Relaxed point defects in YSc5Pd6 (P4/mmm)

Each is one defect in a periodic cell, named by the atoms that it adds and removes. Nearby atoms may have rearranged, and its site needn't be the most stable one. Unless it was free, the lattice is the bulk crystal's, which may come from another functional.

One Sc vacancy (Pd48Sc39Y8), relaxed in r2SCAN:
95
Lattice="6.6642 6.6642 0 0 13.3285 0 13.3285 13.3285 19.9131" pbc="T T T"
Y 0 0 0
Y 0 3.328 0
Y 3.332 3.332 0
Y 0 6.664 0
Y 3.337 6.664 0
Y 0 10.001 0
Y 3.332 9.996 0
Y 3.328 13.328 0
Pd 1.67 4.995 1.95
Pd 1.67 8.334 1.95
Pd 4.995 11.659 1.95
Pd 4.995 14.998 1.95
Pd 1.661 1.661 1.962
Pd 5.003 5.003 1.962
Pd 5.003 8.325 1.962
Pd 1.661 11.668 1.962
Sc 3.332 3.332 3.471
Sc 3.341 6.664 3.48
Sc 6.664 6.664 3.544
Sc 3.332 9.996 3.471
Sc 6.664 9.987 3.48
Sc 3.323 13.328 3.48
Sc 6.664 13.328 3.461
Sc 6.664 16.67 3.48
Pd 5.014 11.679 5.114
Pd 8.314 11.679 5.114
Pd 5.014 14.978 5.114
Pd 8.314 14.978 5.114
Pd 5.04 5.04 5.156
Pd 5.04 8.288 5.156
Pd 8.288 8.288 5.156
Pd 8.288 18.369 5.156
Sc 6.664 10.012 6.737
Sc 9.996 9.996 6.676
Sc 6.664 13.328 6.748
Sc 9.981 13.328 6.737
Sc 6.664 16.645 6.737
Sc 9.996 16.661 6.676
Sc 10.012 19.993 6.737
Sc 6.664 6.664 7.052
Pd 8.465 8.465 8.255
Pd 11.527 11.527 8.255
Pd 11.527 15.129 8.255
Pd 8.465 18.192 8.255
Pd 8.308 11.684 8.377
Pd 8.308 14.973 8.377
Pd 11.684 18.349 8.377
Pd 11.684 21.637 8.377
Sc 6.664 9.821 9.957
Sc 9.996 9.996 9.957
Sc 6.664 13.328 9.957
Sc 10.172 13.328 9.957
Sc 9.996 16.661 9.957
Sc 6.664 16.836 9.957
Sc 9.821 19.993 9.957
Pd 8.308 11.684 11.536
Pd 8.308 14.973 11.536
Pd 11.684 18.349 11.536
Pd 11.684 21.637 11.536
Pd 8.465 8.465 11.658
Pd 11.527 11.527 11.658
Pd 11.527 15.129 11.658
Pd 8.465 18.192 11.658
Sc 13.328 13.328 12.862
Sc 9.996 9.996 13.238
Sc 9.981 13.328 13.177
Sc 9.996 16.661 13.238
Sc 13.328 16.676 13.177
Sc 10.012 19.993 13.177
Sc 13.328 19.993 13.165
Sc 13.328 23.309 13.177
Pd 11.704 11.704 14.757
Pd 11.704 14.952 14.757
Pd 14.952 14.952 14.757
Pd 11.679 18.343 14.799
Pd 14.978 18.343 14.799
Pd 11.679 21.642 14.799
Pd 14.978 21.642 14.799
Pd 14.952 25.033 14.757
Sc 13.328 13.328 16.37
Sc 13.328 16.652 16.433
Sc 16.661 16.661 16.442
Sc 16.67 19.993 16.433
Sc 13.328 23.334 16.433
Sc 16.661 23.325 16.442
Sc 16.652 26.657 16.433
Sc 13.328 19.993 16.452
Pd 14.989 14.989 17.951
Pd 14.998 18.323 17.964
Pd 18.332 18.332 17.951
Pd 14.998 21.662 17.964
Pd 18.332 21.654 17.951
Pd 14.989 24.996 17.951
Pd 18.323 24.987 17.964
Pd 18.323 28.326 17.964
